Relaxed surfaces of AgPtPd2S4 (P42/m)

Miller indices refer to the conventional cell with roughly a = 6.7 Å, c = 6.6 Å. A slab's termination, or an adsorbate's site, needn't be the most stable one. Unless it was free, the lattice is the bulk crystal's, which may come from another functional.

A (101) slab (6 Ag, 12 Pd, 6 Pt and 24 S atoms), relaxed in r2SCAN:
48
Lattice="6.6834 0 0 0 9.3886 0 0 0 28.0682" pbc="T T F"
S 4.712 4.454 7.397
Pd 4.96 6.772 7.465
S 5.286 9.007 7.505
Ag 0.064 3.585 8.363
Pd 3.625 0.903 8.475
S 2.205 2.646 9.143
S 1.287 7.423 9.078
Pt 3.38 4.635 9.339
Pt 0.014 9.334 9.336
S 5.377 1.784 9.63
S 4.481 6.606 9.638
Pd 3.025 8.241 10.432
Ag 0.033 5.85 10.562
S 1.287 0.204 11.245
S 2.192 4.792 11.304
Pd 1.802 2.485 11.467
Pd 4.866 2.026 11.887
S 4.506 9.11 12.049
S 5.406 4.328 12.117
Pd 3.639 5.664 12.94
Ag 6.679 8.101 12.859
S 1.304 2.676 13.757
S 2.179 7.265 13.843
Pt 0 4.568 14.034
Pt 3.342 9.262 14.034
S 4.505 1.871 14.226
S 5.379 6.459 14.312
Pd 3.045 3.472 15.128
Ag 0.004 1.034 15.209
S 2.177 0.025 16.02
S 1.277 4.808 15.951
Pd 1.818 7.109 16.181
Pd 4.881 6.65 16.601
S 4.492 4.343 16.765
S 5.396 8.931 16.823
Ag 6.65 3.285 17.507
Pd 3.658 0.894 17.636
S 2.203 2.529 18.43
S 1.306 7.351 18.438
Pt 3.304 4.5 18.729
Pt 6.669 9.19 18.732
S 4.479 6.489 18.925
S 5.396 1.712 18.99
Pd 3.059 8.232 19.593
Ag 6.619 5.55 19.706
S 1.397 0.128 20.563
Pd 1.724 2.363 20.604
S 1.971 4.681 20.671

A (121) slab (8 Ag, 16 Pd, 8 Pt and 32 S atoms), relaxed in r2SCAN:
64
Lattice="9.3886 0 0 -0.1267 11.5237 0 0 0 24.6598" pbc="T T F"
S 4.96 8.258 7.286
S 9.034 2.846 7.47
S 2.499 10.491 7.66
Ag 1.27 1.016 7.876
Pd 3.401 6.798 8.029
S 6.883 5.463 8.08
Pt 7.035 7.775 8.202
Pt 7.114 1.979 8.288
Pd 9.174 5.029 8.347
Pd 4.785 10.36 8.251
S 7.109 10.073 8.466
S 2.091 4.93 8.71
Pd 1.285 8.834 8.668
S 5.085 1.074 8.984
Ag 3.402 2.869 8.959
S 9.052 7.22 9.197
S 0.273 0.49 10.114
S 4.209 6.745 10.13
Ag 5.871 4.86 10.28
S 7.257 2.75 10.363
Pd 7.936 10.431 10.634
S 2.036 9.233 10.781
Pt 2.315 5.751 10.924
Pd 0.119 2.632 11.02
Pd 4.363 8.916 10.96
Pt 2.178 11.512 11.071
Pd 5.915 1.064 11.236
S 2.425 2.284 11.334
Ag 8.122 6.72 11.563
S 6.618 8.744 11.573
S 0.377 4.832 11.802
S 4.212 11.005 12.034
S 4.923 4.291 12.626
S 8.759 10.463 12.858
S 2.517 6.551 13.087
Ag 1.014 8.575 13.097
S 6.837 1.488 13.326
Pd 3.347 2.707 13.423
Pd 9.143 1.14 13.64
Pt 6.958 3.784 13.589
Pd 4.772 6.38 13.7
Pt 6.82 9.544 13.736
S 7.099 6.062 13.879
Pd 1.199 4.864 14.026
S 2.005 1.021 14.296
Ag 3.264 10.435 14.38
S 8.988 3.282 14.546
S 4.926 8.55 14.53
S 0.083 8.075 15.463
Ag 5.86 0.903 15.701
S 4.177 2.697 15.676
S 7.045 10.365 15.95
Pd 7.85 6.461 15.992
S 2.026 5.222 16.194
Pd -0.039 10.266 16.313
Pt 2.148 1.792 16.372
Pd 4.35 4.936 16.409
Pt 2.1 7.52 16.458
Pd 5.734 8.497 16.631
S 2.252 9.832 16.58
Ag 7.992 2.755 16.784
S 6.636 4.805 17
S 0.228 0.925 17.19
S 4.176 7.037 17.374

A (100) slab (8 Ag, 16 Pd, 8 Pt and 32 S atoms), relaxed in r2SCAN with the first 22 atoms held:
64
Lattice="6.5938 0 0 0 13.3667 0 0 0 27.7667" pbc="T T F"
Ag 1.648 0 12.068
Ag 4.945 0 12.068
Pt 0 3.342 12.068
Ag 1.648 6.683 12.068
Ag 4.945 6.683 12.068
Pt 0 10.025 12.068
S 1.528 4.5 13.364
S 5.066 4.5 13.364
S 1.528 11.183 13.364
S 5.066 11.183 13.364
Pd 3.297 3.047 13.883
Pd 3.297 9.731 13.883
S 1.769 1.296 14.252
S 4.825 1.296 14.252
S 1.769 7.979 14.252
S 4.825 7.979 14.252
Pd 0 4.868 15.116
Pd 0 11.552 15.116
Pt 3.297 0 15.41
Pt 3.297 6.683 15.41
Pd 0 1.815 15.704
Pd 0 8.498 15.704
S 1.508 0.531 7.461
S 5.086 0.531 7.461
S 1.793 8.419 7.51
S 4.801 8.419 7.51
Pd 3.297 10.128 7.805
Pd 0 12.383 8.425
Pt 3.297 6.935 8.473
Pt 3.297 13.057 8.644
Pd 0 1.615 8.96
Pd 0 8.674 9.037
Pd 0 4.281 9.44
S 1.842 5.601 9.735
S 4.752 5.601 9.735
S 1.758 11.955 9.974
S 4.836 11.955 9.974
Pd 3.297 3.83 10.163
Pd 3.297 10.244 10.478
S 1.556 2.261 10.674
S 5.038 2.261 10.674
S 1.513 8.817 10.834
S 5.081 8.817 10.834
S 1.767 5.357 16.486
S 4.827 5.357 16.486
S 1.782 12.028 16.541
S 4.811 12.028 16.541
Pd 3.297 3.636 16.804
Pd 3.297 10.285 16.94
S 1.512 2.257 17.576
S 5.082 2.257 17.576
S 1.516 8.849 17.551
S 5.078 8.849 17.551
Ag 1.542 0.074 18.698
Ag 5.052 0.074 18.698
Ag 1.72 6.661 18.701
Ag 4.874 6.661 18.701
Pt 0 10.054 18.807
Pt 0 3.508 18.941
Pd 3.297 3.331 19.448
S 1.61 4.664 20.124
S 4.984 4.664 20.124
S 1.041 11.595 20.248
S 5.553 11.595 20.248

A (120) slab (8 Ag, 16 Pd, 8 Pt and 32 S atoms), relaxed in r2SCAN with the first 30 atoms held:
64
Lattice="6.5938 0 0 0 14.9445 0 0 0 26.7751" pbc="T T F"
Pd 0 2.992 11.028
S 1.769 6.16 11.647
S 4.825 6.16 11.647
S 1.528 14.488 11.921
S 5.066 14.488 11.921
Pd 3.297 1.075 12.106
Pt 3.297 4.483 12.103
Pd 3.297 7.892 12.1
Ag 1.648 11.956 12.103
Ag 4.945 11.956 12.103
S 1.528 9.423 12.285
S 5.066 9.423 12.285
S 1.769 2.807 12.559
S 4.825 2.807 12.559
Pd 0 5.975 13.178
Pt 0 0 13.597
Pd 0 8.969 14.017
S 1.769 12.138 14.635
S 4.825 12.138 14.635
S 1.528 5.521 14.91
S 5.066 5.521 14.91
Ag 1.648 2.989 15.092
Ag 4.945 2.989 15.092
Pd 3.297 7.053 15.094
Pt 3.297 10.461 15.092
Pd 3.297 13.87 15.089
S 1.528 0.456 15.274
S 5.066 0.456 15.274
S 1.769 8.784 15.548
S 4.825 8.784 15.548
Pd 0 13.183 8.417
S 1.678 0.14 8.522
S 4.915 0.14 8.522
Pd 0 10.343 8.463
S 1.546 8.504 8.862
S 5.047 8.504 8.862
Pt 3.297 13.483 8.935
Pd 3.297 1.952 9.133
Pd 3.297 10.044 9.099
S 1.506 3.431 9.241
S 5.088 3.431 9.241
Ag 1.606 5.934 9.153
Ag 4.987 5.934 9.153
S 1.741 11.812 9.462
S 4.853 11.812 9.462
Pd 0 0.123 10.24
Pt 0 8.863 10.638
Pd 0 11.8 16.152
Pt 0 5.995 16.653
Pd 0 0.052 16.976
S 1.826 3.12 17.581
S 4.768 3.12 17.581
Pd 3.297 4.93 17.869
S 1.542 11.451 17.988
S 5.051 11.451 17.988
Pd 3.297 13.027 18.038
Ag 1.732 8.913 18.078
Ag 4.862 8.913 18.078
Pt 3.297 1.499 18.182
S 1.605 6.469 18.242
S 4.989 6.469 18.242
S 1.7 14.655 18.608
S 4.894 14.655 18.608
Pt 0 12.903 18.846

A (120) slab (16 Ag, 32 Pd, 16 Pt and 64 S atoms), relaxed in r2SCAN:
128
Lattice="13.1875 0 0 0 14.9445 0 0 0 26.3556" pbc="T T F"
Pt 0 11.072 8.033
Pd 6.594 7.024 8.109
S 4.884 9.141 8.096
S 8.303 9.141 8.096
Pd 0 6.82 8.199
S 1.667 9.282 8.217
S 11.52 9.282 8.217
S 4.944 2.32 8.349
S 8.243 2.32 8.349
S 1.625 2.375 8.342
S 11.562 2.375 8.342
Pt 3.275 7.481 8.51
Pt 9.913 7.481 8.51
Pd 3.301 3.931 8.613
Pd 9.886 3.931 8.613
Pd 3.354 10.875 8.803
Pd 9.833 10.875 8.803
Ag 1.737 0.01 8.935
Ag 11.45 0.01 8.935
S 1.577 12.446 8.945
S 11.61 12.446 8.945
S 5.046 12.478 8.854
S 8.142 12.478 8.854
S 4.785 5.838 8.979
S 8.403 5.838 8.979
Ag 4.714 14.906 8.977
Ag 8.473 14.906 8.977
S 1.827 5.79 9.08
S 11.36 5.79 9.08
Pt 6.594 2.9 9.842
Pd 6.594 9.091 9.77
Pt 0 2.916 9.878
Pd 0 8.963 9.912
Pd 6.594 12.038 10.555
Pd 0 12.096 10.761
S 1.738 0.202 11.522
S 4.825 0.209 11.496
S 8.362 0.209 11.496
S 11.449 0.202 11.522
S 5.087 3.473 11.547
S 8.101 3.473 11.547
Ag 4.914 6.007 11.528
Ag 8.273 6.007 11.528
S 5.048 8.556 11.454
S 8.139 8.556 11.454
S 1.495 3.457 11.6
S 11.692 3.457 11.6
Ag 1.689 5.979 11.638
Ag 11.498 5.979 11.638
S 1.555 8.501 11.585
S 11.633 8.501 11.585
Pd 3.289 1.963 11.668
Pd 9.899 1.963 11.668
Pd 3.294 10.069 11.727
Pd 9.894 10.069 11.727
Pt 3.29 13.476 11.87
Pt 9.897 13.476 11.87
S 4.846 11.797 12.153
S 8.342 11.797 12.153
S 1.763 11.792 12.279
S 11.424 11.792 12.279
Pd 6.594 0.016 13.012
Pt 6.594 8.982 13.114
Pd 0 14.937 13.074
Pt 0 8.952 13.242
Pd 0 2.973 13.343
Pd 6.594 2.996 13.282
S 4.831 6.141 14.077
S 8.357 6.141 14.077
S 1.748 6.136 14.202
S 11.439 6.136 14.202
Pt 3.303 4.457 14.486
Pt 9.884 4.457 14.486
Pd 3.3 7.865 14.628
Pd 9.888 7.865 14.628
Pd 3.305 1.026 14.688
Pd 9.883 1.026 14.688
Ag 4.905 11.955 14.718
Ag 8.283 11.955 14.718
S 4.855 2.787 14.834
S 8.332 2.787 14.834
S 5.039 9.432 14.771
S 8.149 9.432 14.771
Ag 1.68 11.926 14.827
Ag 11.508 11.926 14.827
S 1.507 14.46 14.808
S 5.099 14.476 14.756
S 8.089 14.476 14.756
S 11.681 14.46 14.808
S 1.769 2.78 14.859
S 11.419 2.78 14.859
S 1.545 9.377 14.902
S 11.642 9.377 14.902
Pd 6.594 5.837 15.595
Pd 0 5.895 15.801
Pd 6.594 8.971 16.444
Pt 0 0.089 16.514
Pt 6.594 0.073 16.477
Pd 0 8.842 16.585
S 4.767 12.144 17.276
S 8.421 12.144 17.276
Ag 1.88 3.028 17.378
Ag 4.856 2.979 17.42
Ag 8.331 2.979 17.42
Ag 11.308 3.028 17.378
S 5.016 5.488 17.411
S 8.171 5.488 17.411
S 1.809 12.096 17.376
S 11.379 12.096 17.376
S 1.548 5.456 17.501
S 11.64 5.456 17.501
Pd 3.24 7.059 17.553
Pd 9.948 7.059 17.553
Pd 3.292 14.002 17.742
Pd 9.895 14.002 17.742
Pt 3.319 10.453 17.846
Pt 9.869 10.453 17.846
S 4.969 0.614 18.014
S 8.219 0.614 18.014
S 1.65 0.669 18.007
S 11.538 0.669 18.007
S 4.927 8.652 18.139
S 8.261 8.652 18.139
Pd 0 10.909 18.246
Pd 6.594 11.113 18.156
Pt 6.594 6.861 18.323
S 1.71 8.793 18.26
S 11.478 8.793 18.26

A (110) slab (12 Ag, 24 Pd, 12 Pt and 48 S atoms), relaxed in r2SCAN:
96
Lattice="9.4517 0 0 0 13.1875 0 0 0 28.5776" pbc="T T F"
S 8.956 11.175 6.642
S 9.271 8.286 7.05
S 9.132 1.405 7.295
S 0.484 4.591 7.467
Pt 1.285 10.037 7.616
Pt 8.283 12.65 8.155
Pd 8.002 9.819 8.305
Pd 1.345 0.279 8.37
Pd 0.934 6.721 8.374
Pd 8.498 3.169 8.665
S 2.107 4.783 8.763
S 2.705 1.959 8.922
S 2.382 8.473 8.922
S 2.463 11.537 8.932
Ag 4.719 8.38 9.723
Ag 4.752 11.554 9.715
Ag 4.844 1.546 9.849
Ag 4.851 4.576 9.944
S 7.345 4.846 9.898
S 7.162 8.329 9.941
S 7.247 1.742 10.021
S 7.166 11.528 9.973
Pd 1.442 3.306 10.422
Pd 1.473 9.984 10.519
Pd 8.633 6.634 10.697
Pd 8.635 0.057 10.85
Pt 7.165 3.331 11.705
Pt 7.154 9.899 11.664
S 0.619 5.093 11.761
S 0.628 8.187 11.783
S 0.71 1.576 11.858
S 0.666 11.703 11.882
Pt 2.312 6.631 11.998
Pt 2.391 0.026 12.096
S 3.995 5.067 12.199
S 4.022 8.168 12.197
S 4.1 11.668 12.249
S 4.097 1.551 12.295
Pd 5.6 6.618 12.96
Pd 5.68 0.016 13.053
S 7.034 8.404 13.424
S 7.099 1.831 13.492
S 7.042 4.847 13.453
S 7.113 11.401 13.465
Pd 3.385 3.314 13.649
Pd 3.388 9.923 13.623
Ag 9.433 4.959 14.236
Ag 0.029 1.717 14.324
Ag 9.422 8.311 14.254
Ag 0.018 11.552 14.342
Pd 6.067 9.908 14.929
Pd 6.064 3.329 14.955
S 2.338 4.808 15.113
S 2.353 8.425 15.085
S 2.409 11.44 15.124
S 2.418 1.81 15.153
Pd 3.772 6.609 15.525
Pd 3.852 0.024 15.617
S 5.352 5.074 16.329
S 5.355 8.145 16.283
S 5.429 1.574 16.38
S 5.457 11.661 16.379
Pt 7.061 6.62 16.481
Pt 7.139 0.037 16.579
S 8.785 5.11 16.696
S 8.742 8.169 16.72
S 8.824 1.593 16.794
S 8.833 11.687 16.817
Pt 2.298 3.305 16.914
Pt 2.286 9.924 16.873
Pd 0.817 6.651 17.728
Pd 0.819 0.04 17.88
Pd 7.979 3.39 18.058
Pd 8.01 9.9 18.155
S 2.29 1.735 18.637
S 2.286 4.934 18.605
S 2.205 8.335 18.557
Ag 4.601 11.17 18.634
Ag 4.608 8.14 18.729
S 2.106 11.44 18.68
Ag 4.732 1.786 18.855
Ag 4.699 4.96 18.863
S 6.989 4.943 19.646
S 7.07 1.879 19.656
S 6.746 8.553 19.656
S 7.344 11.376 19.814
Pd 0.953 9.763 19.913
Pd 8.518 0.127 20.204
Pd 8.107 6.873 20.207
Pd 1.45 3.226 20.272
Pt 1.169 6.056 20.422
Pt 8.166 3.443 20.962
S 8.968 11.185 21.111
S 0.32 7.999 21.282
S 0.181 1.692 21.528
S 0.496 4.581 21.936
